Relaxed surfaces of Ti4AlC3 (P63/mmc)

Miller indices refer to the conventional cell with roughly a = 3.0 Å, c = 23.2 Å. A slab's termination, or an adsorbate's site, needn't be the most stable one. Unless it was free, the lattice is the bulk crystal's, which may come from another functional.

A (0001) slab (2 Al, 6 C and 8 Ti atoms), relaxed in LDA with the first 9 atoms held:
16
Lattice="3.0309 0 0 -1.5155 2.6248 0 0 0 35.6333" pbc="T T F"
Ti 1.515 0.875 12.077
C 0 1.75 13.396
Ti 0 0 14.443
Al 1.515 0.875 16.692
Ti 0 0 18.941
C 0 1.75 19.988
Ti 1.515 0.875 21.307
C 0 0 22.488
Ti 0 1.75 23.668
Ti 0 0 7.374
C 1.515 0.875 8.369
Ti 0 1.75 9.724
C 0 0 10.895
C 1.515 0.875 24.98
Ti 0 0 26.038
Al 0 1.75 28.225

A (10-10) slab (8 Al, 24 C and 32 Ti atoms), relaxed in LDA:
64
Lattice="3.0309 0 0 0 23.1827 0 0 0 29.5741" pbc="T T F"
Al 0 17.387 7.845
Ti 1.515 15.123 8.421
Ti 1.515 19.651 8.421
C 0 14.03 9.124
C 0 20.744 9.124
Ti 1.515 12.823 10.141
Ti 1.515 21.951 10.141
Al 1.515 17.387 10.169
C 0 0.013 10.849
C 0 11.578 10.849
Ti 0 15.169 10.905
Ti 0 19.605 10.905
Ti 1.515 1.131 11.794
Ti 1.515 10.46 11.794
C 1.515 14.083 11.786
C 1.515 20.691 11.786
C 0 2.494 12.542
C 0 9.097 12.542
Ti 0 12.813 12.659
Al 0 17.387 12.704
Ti 0 21.961 12.659
Ti 1.515 3.525 13.395
Ti 1.515 8.067 13.395
C 1.515 11.597 13.488
Ti 1.515 15.153 13.533
Ti 1.515 19.621 13.533
C 1.515 23.177 13.488
Ti 0 1.187 14.335
Ti 0 10.404 14.335
Al 0 5.796 14.362
C 0 14.095 14.397
C 0 20.679 14.397
C 1.515 2.504 15.177
C 1.515 9.088 15.177
Ti 1.515 12.779 15.239
Al 1.515 17.387 15.212
Ti 1.515 21.995 15.239
Ti 0 3.562 16.041
Ti 0 8.029 16.041
C 0 0.006 16.086
C 0 11.585 16.086
Ti 0 15.116 16.179
Ti 0 19.658 16.179
Ti 1.515 1.222 16.915
Al 1.515 5.796 16.871
Ti 1.515 10.37 16.915
C 1.515 14.085 17.032
C 1.515 20.689 17.032
C 0 2.491 17.788
C 0 9.1 17.788
Ti 0 12.723 17.78
Ti 0 22.051 17.78
Ti 1.515 3.577 18.669
Ti 1.515 8.014 18.669
C 1.515 11.604 18.726
C 1.515 23.17 18.726
Ti 0 1.231 19.433
Al 0 5.796 19.405
Ti 0 10.36 19.433
C 1.515 2.438 20.45
C 1.515 9.153 20.45
Ti 0 3.531 21.153
Ti 0 8.06 21.153
Al 1.515 5.796 21.729

A (10-11) slab (8 Al, 24 C and 32 Ti atoms), relaxed in LDA with the first 38 atoms held:
64
Lattice="3.0309 0 0 1.5155 23.3308 0 0 0 29.6613" pbc="T T F"
C 3.031 10.927 11.661
Ti 1.515 21.37 11.963
Ti 3.031 14.451 12.06
C 3.031 1.697 12.377
Ti 1.515 9.656 12.398
Ti 3.031 18.921 12.566
C 1.515 13.313 12.812
C 3.031 22.445 12.965
C 3.031 8.246 13.119
Ti 1.515 2.638 13.364
Ti 3.031 11.903 13.533
C 1.515 19.862 13.553
Ti 1.515 7.108 13.87
Ti 3.031 0.189 13.968
Al 3.031 16.489 14.052
C 1.515 10.632 14.269
Al 3.031 4.775 14.487
Ti 3.031 21.075 14.571
Ti 1.515 14.156 14.668
C 1.515 1.401 14.985
Ti 3.031 9.36 15.006
Ti 1.515 18.626 15.175
C 3.031 13.018 15.42
C 1.515 22.15 15.573
C 1.515 7.951 15.727
Ti 3.031 2.343 15.972
Ti 1.515 11.608 16.141
C 3.031 19.567 16.162
Ti 3.031 6.813 16.479
Ti 3.031 23.224 16.576
Al 1.515 16.194 16.66
C 3.031 10.337 16.878
Al 1.515 4.479 17.095
Ti 1.515 20.78 17.179
Ti 3.031 13.86 17.277
C 3.031 1.106 17.594
Ti 1.515 9.065 17.614
C 1.515 12.722 18.028
Ti 3.031 19.491 7.641
C 1.515 20.558 8.297
Al 3.031 17.015 9.055
Ti 3.031 21.645 9.482
Ti 1.515 14.713 9.57
Ti 1.515 19.206 9.979
C 3.031 13.545 10.159
C 1.515 22.803 10.34
Ti 1.515 12.233 11.05
C 3.031 20.202 10.97
Ti 1.515 0.468 11.434
Al 1.515 16.782 11.486
C 3.031 21.799 18.231
C 3.031 7.699 18.331
Ti 1.515 2.072 18.593
Ti 3.031 11.314 18.672
Ti 1.515 6.521 19.088
Ti 1.515 22.977 19.076
C 1.515 10.101 19.516
Al 3.031 4.215 19.57
Ti 3.031 8.783 20.1
C 1.515 0.732 20.227
Ti 3.031 1.751 21.043
C 1.515 7.465 20.981
Ti 3.031 6.291 21.549
Al 1.515 3.956 21.87

A (10-12) slab (8 Al, 24 C and 32 Ti atoms), relaxed in LDA:
64
Lattice="3.0309 0 0 0 23.7697 0 0 0 29.0665" pbc="T T F"
Ti 0 18.913 7.679
C 1.515 19.886 8.455
Al 0 16.392 8.863
Ti 1.515 14.105 9.084
C 0 12.885 9.538
Ti 0 20.857 9.732
Ti 1.515 18.419 10.029
Ti 1.515 11.479 10.252
C 0 10.11 10.672
C 1.515 21.925 10.663
C 0 19.303 11.11
Al 1.515 15.926 11.27
Ti 1.515 8.819 11.358
Ti 0 13.589 11.527
C 0 7.334 11.802
Ti 0 22.833 11.811
C 1.515 12.337 12.132
Ti 1.515 20.366 12.211
Ti 1.515 6.153 12.421
Ti 0 17.908 12.615
Ti 0 10.917 12.711
C 1.515 0.23 12.801
Al 0 3.781 12.95
C 1.515 9.56 13.261
C 0 21.399 13.259
C 1.515 18.774 13.666
Ti 0 1.116 13.81
Ti 0 8.22 13.838
Al 0 15.387 13.819
Ti 1.515 12.999 14.058
Ti 1.515 22.411 14.317
C 1.515 6.767 14.382
C 0 11.786 14.685
Ti 0 19.91 14.749
Ti 0 5.554 15.009
Al 1.515 3.165 15.248
Ti 1.515 10.332 15.228
Ti 1.515 17.436 15.257
C 0 23.548 15.4
C 0 8.992 15.806
C 1.515 20.923 15.807
Al 1.515 14.771 16.117
C 0 18.322 16.266
Ti 1.515 7.636 16.356
Ti 1.515 0.644 16.452
Ti 0 12.399 16.645
C 0 6.215 16.935
Ti 0 21.955 16.856
C 1.515 11.218 17.265
Ti 1.515 19.489 17.255
Ti 1.515 4.964 17.539
Ti 0 9.734 17.708
Al 0 2.626 17.796
C 1.515 23.019 17.957
C 1.515 8.442 18.395
C 0 20.396 18.404
Ti 0 7.074 18.814
Ti 0 0.133 19.038
Ti 1.515 21.465 19.334
C 1.515 5.667 19.529
Ti 0 4.447 19.982
Al 1.515 2.16 20.204
C 0 22.436 20.612
Ti 1.515 23.409 21.388
